Relaxed structures from a DFT study of a free-standing (100) film of 8 cation layers cut from rock salt (Fm-3m) MgO; in-plane lattice relaxed, with areas as cut, bare

They can include metastable forms, forms that only their symmetry keeps from distorting, and reference structures, such as a clean host or a free molecule. Many lattices were held, and may come from another functional. Learned potentials proposed many of the starting structures, and made any amorphous part.

A film (8 Mg and 8 O atoms), relaxed in r2SCAN+rVV10 with the lattice free:
16
Lattice="2.9299 0 0 0 2.93 0 0 0 28.8" pbc="T T F"
O 0.009 0.003 7.005
Mg 1.474 1.468 7.047
Mg 0.009 0.003 9.133
O 1.474 1.468 9.139
O 0.009 0.003 11.242
Mg 1.474 1.468 11.243
Mg 0.009 0.003 13.347
O 1.474 1.468 13.348
O 0.009 0.003 15.452
Mg 1.474 1.468 15.453
Mg 0.009 0.002 17.557
O 1.474 1.467 17.558
O 0.01 0.002 19.661
Mg 1.474 1.467 19.667
Mg 0.01 0.002 21.753
O 1.475 1.467 21.795
